Relaxed point defects in AgPS (Pnma)

Each is one defect in a periodic cell, named by the atoms that it adds and removes. Nearby atoms may have rearranged, and its site needn't be the most stable one. Unless it was free, the lattice is the bulk crystal's, which may come from another functional.

P in place of one Ag atom (Ag23P25S24, charge -2), relaxed in r2SCAN:
72
Lattice="0 0 -11.7556 -11.9916 0 0 0 10.6242 -5.8778" pbc="T T T"
S -7.866 7.989 -16.121
P -11.92 7.982 -15.424
Ag -4.149 7.946 -15.298
Ag -7.765 9.922 -14.304
Ag -7.881 6.224 -14.139
P -0.015 6.186 -13.947
P -0.059 9.641 -13.818
S -4.159 6.165 -13.375
S -4.162 9.676 -13.317
S -3.932 2.661 -13.184
S -10.102 9.738 -13.123
S -10.181 6.168 -13.03
P -5.873 2.616 -12.505
P -6.043 6.183 -12.526
P -6.066 9.748 -12.529
Ag -1.794 6.19 -12.314
Ag -1.833 9.534 -12.204
Ag -0.957 2.218 -11.976
Ag -10.291 7.952 -11.23
Ag -10.137 3.309 -11.068
P -6.047 7.978 -11.056
P -5.901 0.879 -11.032
P -5.969 4.429 -11.021
P -10.823 0.871 -10.789
S -7.879 0.902 -10.488
S -1.707 4.308 -10.488
S -1.968 7.834 -10.298
S -7.867 4.421 -10.206
S -7.925 7.913 -10.204
S -2.093 0.817 -10.032
P -0.024 7.933 -9.578
P -11.868 4.372 -9.512
Ag -4.074 4.427 -9.483
Ag -4.356 8.132 -9.358
P -0.188 0.86 -9.27
Ag -4.429 0.921 -9.204
Ag -7.791 2.436 -8.402
Ag -7.532 9.604 -8.33
Ag -7.913 6.121 -8.214
P -11.953 9.791 -8.219
P -0.007 6.24 -8.062
P -0.067 2.761 -7.925
S -10.003 9.962 -7.703
S -4.178 6.21 -7.538
S -4.177 2.712 -7.433
S -3.956 9.754 -7.414
S -10.112 2.769 -7.208
S -10.19 6.462 -7.096
P -6.085 2.662 -6.64
P -6.042 6.187 -6.644
P -5.868 9.737 -6.63
Ag -1.83 6.242 -6.482
Ag -1.848 2.871 -6.334
Ag -1.469 9.928 -6.317
Ag -10.215 0.902 -5.403
Ag -10.242 4.572 -5.336
Ag -10.226 8.997 -5.253
P -5.989 0.901 -5.169
P -5.954 7.957 -5.153
P -6.035 4.418 -5.146
S -1.959 0.891 -4.629
S -1.796 8.03 -4.573
S -1.978 4.586 -4.459
S -7.877 0.826 -4.35
S -7.893 4.405 -4.271
P -0.041 0.843 -3.849
P -0.045 4.425 -3.726
Ag -4.254 1.025 -3.441
Ag -4.328 4.256 -3.435
Ag -7.559 2.422 -2.411
P -11.923 2.62 -2.359
S -9.982 3.005 -1.891

P in place of one Ag atom (Ag23P25S24, charge +1, atomic moments summing to 0.6 μB), loosely relaxed in r2SCAN:
72
Lattice="0 0 -11.7556 -11.9916 0 0 0 10.6242 -5.8778" pbc="T T T"
S -7.814 8.016 -16.001
P -11.949 8.002 -15.395
Ag -4.152 7.969 -15.235
Ag -7.707 6.166 -14.17
Ag -7.8 9.931 -14.194
P -0.038 6.217 -13.947
P -0.036 9.725 -13.839
S -4.123 6.18 -13.31
S -4.149 9.722 -13.317
S -10.106 6.082 -13.173
S -10.113 9.695 -13.05
P -5.947 2.662 -12.465
P -6.013 6.189 -12.476
P -6.05 9.755 -12.507
Ag -1.779 6.245 -12.285
Ag -1.674 2.473 -12.208
Ag -1.83 9.62 -12.247
P -10.57 0.901 -12.08
Ag -10.288 7.843 -11.251
Ag -10.13 4.568 -11.115
P -6.019 0.892 -11.001
P -5.929 4.443 -10.98
P -6.015 7.992 -11.029
S -7.995 0.885 -10.412
S -1.811 4.386 -10.423
S -1.951 7.915 -10.315
S -1.875 0.87 -10.165
S -7.922 7.94 -10.219
S -7.809 4.369 -10.12
P -0.028 7.896 -9.583
P -11.944 4.391 -9.524
P -11.953 0.879 -9.376
Ag -4.143 4.455 -9.362
Ag -4.331 0.907 -9.308
Ag -4.34 8.067 -9.31
Ag -7.782 2.412 -8.313
Ag -7.713 6.186 -8.293
Ag -7.549 9.652 -8.342
P -0.07 9.747 -8.152
P -0.042 6.201 -8.064
P -0.023 2.692 -7.973
S -4.138 2.666 -7.432
S -4.13 6.211 -7.449
S -4.035 9.745 -7.37
S -10.066 9.828 -7.375
S -10.108 6.341 -7.297
S -10.097 2.73 -7.191
P -6.039 2.627 -6.624
P -6.015 6.195 -6.604
P -5.943 9.727 -6.58
Ag -1.812 2.756 -6.376
Ag -1.794 6.187 -6.41
Ag -1.649 9.938 -6.322
Ag -10.277 4.561 -5.377
Ag -10.181 0.904 -5.347
Ag -10.144 7.83 -5.236
P -5.964 0.887 -5.133
P -6.008 4.413 -5.149
P -5.932 7.961 -5.102
S -1.896 0.868 -4.542
S -1.941 4.449 -4.453
S -1.817 7.986 -4.535
S -7.855 0.879 -4.278
S -7.916 4.446 -4.341
P -11.988 0.887 -3.763
P -0.023 4.502 -3.711
Ag -4.243 0.891 -3.44
Ag -4.326 4.407 -3.431
Ag -7.568 2.694 -2.464
P -0.081 2.677 -2.275
S -10.078 2.607 -1.491
S -4.046 2.64 -1.515

P in place of one Ag atom (Ag23P25S24, charge -1, atomic moments summing to 0.6 μB), loosely relaxed in r2SCAN:
72
Lattice="0 0 -11.7556 -11.9916 0 0 0 10.6242 -5.8778" pbc="T T T"
S -7.885 7.958 -16.134
P -11.924 8.004 -15.441
Ag -4.156 7.942 -15.301
Ag -7.727 9.833 -14.287
Ag -7.879 6.22 -14.138
P -0.005 6.19 -13.939
P -0.08 9.644 -13.811
S -4.161 6.166 -13.377
S -4.151 9.689 -13.335
S -10.11 9.732 -13.165
S -3.91 2.661 -13.149
S -10.177 6.163 -13.01
P -5.867 2.645 -12.501
P -6.046 6.188 -12.531
P -6.047 9.741 -12.52
Ag -1.802 6.198 -12.326
Ag -1.855 9.557 -12.193
Ag -1.037 2.206 -12.011
Ag -10.267 7.974 -11.227
Ag -10.143 3.472 -11.117
P -5.937 0.894 -11.041
P -5.951 4.444 -11.015
P -6.024 7.969 -11.048
P -10.864 0.958 -10.811
S -1.713 4.3 -10.484
S -7.89 0.886 -10.42
S -1.954 7.832 -10.31
S -7.851 4.424 -10.199
S -7.908 7.919 -10.208
S -2.082 0.77 -10.107
P -0.016 7.927 -9.583
P -11.866 4.384 -9.524
Ag -4.079 4.461 -9.464
Ag -4.338 8.042 -9.349
Ag -4.431 0.939 -9.226
P -0.238 0.876 -9.241
Ag -7.768 2.47 -8.378
Ag -7.601 9.63 -8.334
Ag -7.884 6.134 -8.219
P -11.981 9.776 -8.206
P -11.989 6.232 -8.066
P -0.059 2.766 -7.918
S -10.044 9.946 -7.615
S -4.142 6.212 -7.495
S -4.035 9.763 -7.463
S -4.153 2.707 -7.446
S -10.111 2.724 -7.205
S -10.174 6.428 -7.119
P -6.06 2.66 -6.643
P -6.027 6.19 -6.646
P -5.93 9.739 -6.636
Ag -1.786 6.161 -6.463
Ag -1.639 9.865 -6.418
Ag -1.845 2.865 -6.325
Ag -10.198 0.834 -5.391
Ag -10.237 4.559 -5.345
P -5.967 0.9 -5.172
P -6.008 4.425 -5.155
P -5.965 7.965 -5.153
Ag -10.217 9.067 -5.19
S -1.941 0.897 -4.605
S -1.796 8.002 -4.587
S -7.86 0.84 -4.353
S -1.975 4.559 -4.428
S -7.877 4.417 -4.294
P -0.023 0.833 -3.831
P -0.034 4.427 -3.724
Ag -4.25 1.085 -3.442
Ag -4.333 4.248 -3.418
Ag -7.493 2.499 -2.468
P -11.893 2.623 -2.348
S -9.946 2.92 -1.86

P in place of one S atom (Ag24P25S23, charge +1), relaxed in r2SCAN:
72
Lattice="0 0 -11.7556 -11.9916 0 0 0 10.6242 -5.8778" pbc="T T T"
S -7.85 8.187 -16.025
P -11.974 7.962 -15.43
Ag -4.216 7.966 -15.2
Ag -7.761 6.293 -14.184
Ag -7.693 10.065 -14.194
P -0.006 6.197 -13.956
P -11.99 9.753 -13.968
S -4.125 6.16 -13.291
S -4.139 9.721 -13.297
S -10.136 2.684 -13.135
S -10.104 6.211 -13.123
S -10.098 9.739 -13.143
P -6.006 2.654 -12.535
P -6.03 6.202 -12.494
P -6.023 9.743 -12.446
Ag -1.75 2.657 -12.278
Ag -1.743 6.197 -12.293
Ag -1.755 9.768 -12.322
Ag -10.187 0.884 -11.271
Ag -10.227 4.447 -11.214
Ag -10.244 7.981 -11.222
P -5.976 0.883 -11.029
P -5.967 4.397 -11.019
P -5.989 7.948 -10.992
S -1.897 0.875 -10.376
S -1.871 4.42 -10.38
S -1.88 7.968 -10.41
P -7.984 0.91 -10.24
S -7.856 4.258 -10.16
S -7.891 7.886 -10.177
P -11.976 0.879 -9.588
P -11.987 7.966 -9.563
P -11.97 4.425 -9.549
Ag -4.215 7.913 -9.358
Ag -4.257 0.9 -9.332
Ag -4.226 4.426 -9.34
Ag -7.696 2.385 -8.319
Ag -7.772 6.129 -8.287
Ag -7.767 9.702 -8.295
P 0 2.654 -8.087
P -0.015 6.203 -8.075
P -0.036 9.741 -8.092
S -4.103 9.707 -7.461
S -4.139 2.667 -7.416
S -4.138 6.202 -7.407
S -10.1 2.665 -7.261
S -10.136 9.736 -7.262
S -10.117 6.199 -7.232
P -5.999 9.725 -6.654
P -6.023 2.662 -6.567
P -6.036 6.196 -6.596
Ag -1.752 2.653 -6.439
Ag -1.752 6.213 -6.412
Ag -1.753 9.762 -6.402
Ag -10.247 0.87 -5.355
Ag -10.244 4.389 -5.343
Ag -10.225 7.954 -5.334
P -5.979 0.89 -5.095
P -5.984 4.457 -5.097
P -5.954 8.013 -5.124
S -1.889 0.879 -4.526
S -1.884 4.413 -4.523
S -1.873 7.957 -4.505
S -7.89 0.882 -4.298
S -7.891 4.523 -4.286
P -11.99 0.875 -3.694
P -11.989 4.414 -3.686
Ag -4.218 0.871 -3.463
Ag -4.214 4.441 -3.461
Ag -7.77 2.668 -2.43
P -0.034 2.658 -2.212
S -4.105 2.633 -1.575

P in place of one S atom (Ag24P25S23, charge -1), loosely relaxed in r2SCAN:
72
Lattice="0 0 -11.7556 -11.9916 0 0 0 10.6242 -5.8778" pbc="T T T"
S -7.863 7.92 -16.062
P -11.971 7.967 -15.441
Ag -4.245 8.019 -15.245
Ag -7.697 9.85 -14.195
Ag -7.732 6.155 -14.145
P -0.011 6.206 -13.963
P -0.01 9.754 -13.967
S -4.102 6.223 -13.325
S -4.124 9.738 -13.307
S -10.13 2.661 -13.133
S -10.11 6.205 -13.136
S -10.114 9.741 -13.137
P -5.993 2.631 -12.482
P -5.993 6.184 -12.487
P -6.021 9.715 -12.48
Ag -1.765 2.632 -12.3
Ag -1.749 6.18 -12.3
Ag -1.758 9.745 -12.309
Ag -10.129 0.907 -11.162
Ag -10.225 4.413 -11.218
Ag -10.231 7.971 -11.223
P -6.04 0.895 -10.974
P -5.991 4.424 -11.028
P -5.99 7.96 -11.003
S -1.901 0.867 -10.375
S -1.878 4.404 -10.383
S -1.878 7.946 -10.398
S -7.875 4.481 -10.195
S -7.884 7.985 -10.174
P -7.947 0.893 -10.111
P -11.977 0.879 -9.593
P -11.974 4.417 -9.562
P -11.978 7.962 -9.567
Ag -4.259 0.896 -9.358
Ag -4.255 4.432 -9.358
Ag -4.243 7.976 -9.354
Ag -7.702 2.52 -8.303
Ag -7.736 6.17 -8.267
Ag -7.757 9.714 -8.244
P -0.01 2.656 -8.088
P -0.011 6.206 -8.084
P -0.025 9.747 -8.086
S -4.107 9.721 -7.463
S -4.124 2.65 -7.435
S -4.104 6.18 -7.442
S -10.114 2.688 -7.258
S -10.112 6.23 -7.254
S -10.134 9.778 -7.247
P -6.018 2.664 -6.604
P -5.998 6.194 -6.608
P -6.001 9.75 -6.603
Ag -1.759 2.646 -6.433
Ag -1.749 6.202 -6.423
Ag -1.768 9.753 -6.425
Ag -10.241 0.885 -5.357
Ag -10.234 4.429 -5.346
Ag -10.211 7.998 -5.333
P -5.984 7.978 -5.151
P -6.01 0.888 -5.133
P -5.988 4.442 -5.128
S -1.893 0.869 -4.51
S -1.88 4.415 -4.521
S -1.875 7.956 -4.51
S -7.9 0.883 -4.295
S -7.885 4.406 -4.302
P -11.986 0.878 -3.693
P -11.98 4.42 -3.69
Ag -4.267 0.912 -3.47
Ag -4.242 4.476 -3.481
Ag -7.749 2.626 -2.369
P -0.024 2.664 -2.21
S -4.101 2.688 -1.59

S in place of one Ag atom (Ag23P24S25, charge -1), loosely relaxed in r2SCAN:
72
Lattice="0 0 -11.7556 -11.9916 0 0 0 10.6242 -5.8778" pbc="T T T"
S -7.841 8.002 -16.058
P -11.968 7.983 -15.428
Ag -4.197 7.946 -15.266
Ag -7.748 9.947 -14.261
Ag -7.795 6.186 -14.155
P -11.988 6.19 -13.958
P -0.059 9.676 -13.869
S -4.127 6.178 -13.334
S -4.135 9.702 -13.324
S -10.127 6.189 -13.075
S -10.119 9.73 -13.14
P -5.885 2.635 -12.523
P -6.025 6.184 -12.512
P -6.04 9.746 -12.522
Ag -1.622 2.536 -12.278
Ag -1.756 6.152 -12.315
Ag -1.802 9.608 -12.22
Ag -10.222 4.221 -11.216
Ag -10.249 7.983 -11.211
P -5.877 0.889 -11.056
P -5.965 4.433 -11.027
P -6.026 7.977 -11.048
S -10.686 0.926 -10.602
S -7.82 0.901 -10.437
S -1.856 4.356 -10.408
S -2.009 0.866 -10.277
S -1.915 7.851 -10.343
S -7.851 4.407 -10.185
S -7.899 7.964 -10.187
P -0.001 7.976 -9.562
P -11.973 4.412 -9.542
P -0.173 0.892 -9.38
Ag -4.207 4.488 -9.382
Ag -4.297 8.003 -9.386
Ag -4.299 0.899 -9.276
Ag -7.749 2.432 -8.375
Ag -7.795 6.164 -8.276
Ag -7.662 9.715 -8.275
P -11.988 6.235 -8.081
P -11.927 9.772 -8.117
P -0.067 2.74 -7.985
S -4.126 6.212 -7.455
S -4.008 9.724 -7.487
S -4.141 2.682 -7.444
S -10.04 9.747 -7.376
S -10.123 2.687 -7.262
S -10.123 6.233 -7.198
P -6.045 2.64 -6.64
P -6.025 6.2 -6.636
P -5.897 9.745 -6.645
Ag -1.755 6.241 -6.437
Ag -1.642 9.879 -6.418
Ag -1.813 2.765 -6.343
Ag -10.211 0.882 -5.378
Ag -10.261 4.407 -5.338
Ag -10.209 8.156 -5.341
P -5.988 0.892 -5.161
P -6.026 4.428 -5.17
P -5.959 7.971 -5.154
S -1.865 0.866 -4.549
S -1.917 4.507 -4.469
S -1.849 8.014 -4.543
S -7.87 0.881 -4.318
S -7.903 4.432 -4.313
P -11.952 0.878 -3.726
P -0.005 4.421 -3.683
Ag -4.226 0.917 -3.512
Ag -4.304 4.433 -3.501
Ag -7.635 2.625 -2.411
P -11.919 2.647 -2.236
S -3.991 2.672 -1.6
S -10.025 2.699 -1.524

S in place of one P atom (Ag24P23S25, charge -1), relaxed in r2SCAN:
72
Lattice="0 0 -11.7556 -11.9916 0 0 0 10.6242 -5.8778" pbc="T T T"
S -7.876 7.98 -16.055
P -11.959 7.842 -15.335
Ag -4.229 8.107 -15.209
Ag -7.776 6.164 -14.145
Ag -7.818 9.647 -14.066
P -0.069 6.033 -14.037
P -0.057 9.455 -13.929
S -10.146 2.815 -13.291
S -4.123 6.229 -13.312
S -10.167 6.219 -13.194
S -4.056 9.75 -13.212
S -10.125 9.643 -13.063
P -6.015 2.648 -12.491
P -6.017 6.201 -12.493
P -5.994 9.742 -12.495
Ag -1.818 2.749 -12.393
Ag -1.737 6.175 -12.276
Ag -1.662 9.182 -12.188
Ag -9.936 1.185 -11.385
Ag -10.259 4.539 -11.241
Ag -10.331 7.884 -11.203
P -5.959 0.882 -10.989
P -5.978 4.444 -11.02
P -6.018 7.987 -11.002
S -1.848 1.006 -10.488
S -1.853 4.424 -10.364
S -7.883 4.442 -10.21
S -7.91 7.979 -10.176
S -7.821 0.885 -10.093
S -1.927 7.804 -10.101
S -11.936 1.446 -9.796
P -11.962 4.633 -9.524
P -11.967 7.994 -9.452
Ag -4.157 0.798 -9.36
Ag -4.227 4.503 -9.36
Ag -4.363 8.082 -9.276
Ag -7.761 2.727 -8.25
Ag -7.726 6.199 -8.274
P -0.043 2.851 -8.181
Ag -7.802 9.735 -8.229
P -11.973 6.316 -7.994
P -0.019 9.775 -8.036
S -4.138 2.65 -7.49
S -10.166 2.595 -7.356
S -4.104 6.214 -7.421
S -4.09 9.783 -7.375
S -10.065 6.166 -7.201
S -10.138 9.777 -7.141
P -6.004 2.659 -6.612
P -5.998 6.207 -6.595
P -6.007 9.749 -6.594
Ag -1.759 2.601 -6.487
Ag -1.743 6.284 -6.368
Ag -1.693 9.72 -6.319
Ag -10.273 0.802 -5.401
Ag -10.226 4.3 -5.375
Ag -10.256 7.89 -5.278
P -5.984 0.881 -5.135
P -5.976 4.444 -5.13
P -5.979 7.992 -5.112
S -1.819 0.74 -4.63
S -1.906 4.368 -4.595
S -1.873 7.972 -4.44
S -7.891 0.873 -4.335
S -7.875 4.417 -4.314
P -11.963 0.815 -3.694
P -0.01 4.267 -3.747
Ag -4.143 0.835 -3.549
Ag -4.212 4.525 -3.496
Ag -7.722 2.571 -2.421
P -0.072 2.604 -2.286
S -4.164 2.668 -1.643
